Relaxed surfaces of YTaB4 (Pbam)

Miller indices refer to the conventional cell with roughly a = 6.1 Å, b = 11.8 Å, c = 3.7 Å. A slab's termination, or an adsorbate's site, needn't be the most stable one. Unless it was free, the lattice is the bulk crystal's, which may come from another functional.

A (120) slab (48 B, 12 Ta and 12 Y atoms), relaxed in r2SCAN with the first 26 atoms held:
72
Lattice="3.577 0 0 0 17.1411 0 0 0 28.0757" pbc="T T F"
Y 0 3.736 11.933
B 1.788 11.496 11.86
B 1.788 5.727 12.157
B 1.788 7.559 12.327
B 1.788 1.79 12.624
Y 0 9.55 12.551
Y 0 13.405 12.996
B 1.788 15.539 13.076
B 1.788 0.171 13.471
Ta 0 6.517 13.559
B 1.788 11.327 13.655
B 1.788 4.935 13.803
B 1.788 3.146 14.032
B 1.788 8.012 14.085
Ta 0 1.598 14.214
Ta 0 16.116 14.553
B 1.788 9.702 14.681
B 1.788 14.568 14.735
B 1.788 12.779 14.964
B 1.788 6.387 15.112
Ta 0 11.197 15.208
B 1.788 0.402 15.296
B 1.788 2.175 15.691
Y 0 4.309 15.771
B 1.788 15.924 16.143
Y 0 8.164 16.216
Y 0 16.5 7.741
B 1.788 1.338 7.948
B 1.788 3.072 8.095
Y 0 5.099 8.373
B 1.788 14.652 8.491
Y 0 8.967 8.764
B 1.788 11.016 8.935
Ta 0 2.122 9.094
B 1.788 12.876 9.139
B 1.788 6.934 9.405
B 1.788 0.537 9.583
B 1.788 3.577 9.832
Ta 0 14.296 9.827
B 1.788 15.886 9.828
Ta 0 11.677 10.136
B 1.788 5.271 10.4
B 1.788 10.139 10.502
B 1.788 8.358 10.698
B 1.788 1.965 10.831
Ta 0 6.779 10.918
B 1.788 13.109 11.021
B 1.788 14.884 11.425
Y 0 17.043 11.471
B 1.788 10.165 16.436
B 1.788 11.998 16.611
B 1.788 6.198 16.901
Y 0 13.987 16.855
Y 0 0.665 17.279
B 1.788 2.802 17.337
B 1.788 4.573 17.751
Ta 0 11 17.93
B 1.788 15.752 17.914
B 1.788 9.334 18.027
B 1.788 7.547 18.237
B 1.788 12.522 18.377
Ta 0 6.009 18.611
B 1.788 14.24 18.833
B 1.788 1.763 18.947
Ta 0 3.352 18.943
B 1.788 17.102 19.062
B 1.788 10.667 19.28
B 1.788 4.808 19.644
Ta 0 15.62 19.594
B 1.788 6.656 19.815
Y 0 8.751 20.009
B 1.788 3.09 20.125

A (111) slab (64 B, 16 Ta and 16 Y atoms), relaxed in r2SCAN with the first 36 atoms held:
96
Lattice="7.1239 0 0 1.796 12.3112 0 0 0 27.2942" pbc="T T F"
B 4.2 1.427 11.472
B 3.254 4.291 11.649
B 6.97 12.233 11.666
B 2.757 6.041 11.805
Ta 5.482 8.694 11.991
Y 4.203 11.623 11.984
B 4.593 3.177 12.163
B 1.929 10.055 12.35
Ta 1.022 4.54 12.511
B 8.66 11.92 12.598
B 3.731 7.262 12.706
Ta 2.449 2.33 12.794
B 3.338 9.127 12.954
B 6.002 3.694 13.142
Y 8.189 7.559 13.32
Ta 6.909 10.487 13.313
B 0.714 0.829 13.5
B 5.421 6.949 13.638
B 7.341 2.58 13.656
B 6.395 5.444 13.832
B 4.677 9.85 13.945
Y 5.071 1.208 14.074
Y 3.729 4.885 14.224
B 5.918 8.554 14.353
B 2.404 0.649 14.467
B 1.458 3.513 14.643
B 5.174 11.456 14.66
B 0.961 5.264 14.799
Ta 3.686 7.917 14.986
Y 2.407 10.845 14.978
B 2.797 2.4 15.157
B 7.257 9.277 15.344
Ta 6.35 3.763 15.505
B 6.864 11.143 15.593
B 1.935 6.485 15.7
Ta 0.653 1.553 15.788
B 1.976 8.486 7.991
Y 1.511 2.684 8.214
B 2.84 7.091 8.156
B 8.217 11.455 8.188
Y 7.355 6.48 8.274
B 2.324 10.089 8.525
B 6.104 2.212 8.745
B 6.996 0.714 8.751
B 5.029 5.053 8.896
Ta 7.293 9.528 8.894
Y 4.269 0.15 8.981
B 4.581 6.729 8.951
B 6.345 3.913 9.156
B 3.7 10.845 9.37
Ta 2.847 5.345 9.489
B 1.535 0.342 9.561
B 5.579 8.034 9.636
Ta 4.273 3.088 9.792
B 5.123 9.95 9.93
B 0.695 4.47 10.101
Y 2.946 8.404 10.373
Ta 8.691 11.27 10.395
B 2.5 1.6 10.468
B 2.019 3.357 10.635
B 7.208 7.731 10.64
B 1.068 6.225 10.824
B 6.463 10.634 10.935
Y 6.922 1.974 11.149
Y 5.556 5.683 11.298
B 7.709 9.337 11.306
B 1.541 8.331 15.953
B 4.194 2.918 16.152
Y 6.354 6.776 16.205
Ta 5.113 9.71 16.32
B 6.035 0.042 16.509
B 3.615 6.167 16.642
B 5.551 1.8 16.678
B 4.587 4.685 16.798
B 2.88 9.058 16.94
Y 3.255 0.399 16.982
Y 1.873 4.107 17.309
B 4.134 7.791 17.336
B 2.387 12.14 17.394
B 3.333 10.672 17.581
B 6.772 2.724 17.7
B 6.271 4.538 17.81
Ta 1.904 7.177 17.982
Y 7.687 10.013 17.96
B 1.09 1.597 18.114
B 5.497 8.479 18.319
Ta 4.587 3.007 18.442
B 7.191 5.873 18.47
B 5.115 10.463 18.561
Ta 6.094 0.749 18.743
B 6.879 7.492 18.672
B 2.582 2.014 18.862
Y 4.701 6.137 19.244
Ta 3.491 9.072 19.162
B 6.096 11.715 19.185
B 3.889 1.025 19.317

A (121) slab (64 B, 16 Ta and 16 Y atoms), relaxed in r2SCAN with the first 38 atoms held:
96
Lattice="7.1239 0 0 -3.5318 13.4266 0 0 0 26.1797" pbc="T T F"
Ta 4.245 1.329 11.074
B 1.145 9.827 11.129
B 2.386 8.474 11.238
Ta 2.818 3.546 11.292
B -1.021 13.134 11.428
B 0.674 2.58 11.718
Ta 0.154 7.711 11.712
B 2.013 1.38 11.971
B -1.596 6.155 12.089
Y 3.335 13.375 12.073
B 1.643 11.233 12.184
B 0.668 12.743 12.33
B 3.726 8.957 12.365
Y -1.125 10.567 12.358
B -1.99 7.918 12.747
B 1.067 4.132 12.781
Y 2.861 6.308 12.754
B 0.093 5.642 12.928
Y 5.525 3.5 13.039
B 3.332 10.72 13.023
B 3.254 2.069 13.141
B 4.593 0.869 13.394
Ta 1.582 9.164 13.4
B 2.757 3.741 13.684
Ta -1.082 13.33 13.82
B -0.651 8.402 13.874
Ta 1.022 2.12 14.037
B 0.59 7.048 13.983
B -2.817 11.709 14.173
B 6.002 1.154 14.463
Ta -1.642 6.286 14.457
B -3.315 13.381 14.716
B 3.731 4.73 14.834
Y 1.539 11.95 14.818
B -0.153 9.808 14.929
B 1.929 7.532 15.11
Y 4.203 9.142 15.103
B -1.128 11.318 15.076
B -0.424 4.777 7.988
Ta -2.333 11.697 7.956
B 0.884 3.705 8.197
Ta 5.981 2.638 8.372
B -0.799 6.345 8.471
B 2.846 11.175 8.5
Ta 4.504 4.951 8.596
B 4.048 9.857 8.617
B 4.379 1.138 8.825
B 2.374 3.978 9.019
Ta 1.84 9.043 9.014
B 3.824 2.809 9.195
Y 1.582 1.361 9.293
B 0.217 7.448 9.311
B 3.463 12.649 9.533
Y 0.651 12.033 9.591
B 6.037 0.736 9.655
B -1.639 10.422 9.703
Y 4.723 7.76 9.992
B -0.2 9.417 10.019
B 2.894 5.576 10.128
B 1.963 7.069 10.193
B -2.025 12.141 10.282
B 5.057 3.512 10.392
Y 0.226 4.925 10.382
B 6.406 2.303 10.665
Ta 3.347 10.584 10.684
B 4.57 5.17 10.932
Y 1.053 4.871 15.427
B 6.389 2.718 15.524
B 3.326 6.458 15.481
Y 3.7 2.09 15.674
B 5.387 4.226 15.653
B 1.488 9.29 15.842
B 1.462 0.639 15.908
Ta -0.249 7.731 16.206
B -0.737 12.859 16.197
B 0.972 2.31 16.5
B 4.656 6.969 16.53
B -1.2 5.596 16.643
Ta -2.872 11.882 16.592
Ta 6.351 0.715 16.793
B 2.52 10.347 16.918
B 0.749 13.171 17.236
Ta 3.716 4.918 17.305
B 2.056 12.007 17.304
Y -0.36 10.509 17.523
B 2.023 3.381 17.564
B -2.11 8.348 17.552
B 4.133 9.809 17.592
B 0.133 5.981 17.738
Y 2.382 7.603 17.789
B 4.493 1.34 17.993
B 1.523 5.055 17.981
B -1.531 6.675 18.01
B 3.626 2.782 18.114
Y -0.85 3.452 18.159
Y 2.003 0.729 18.401
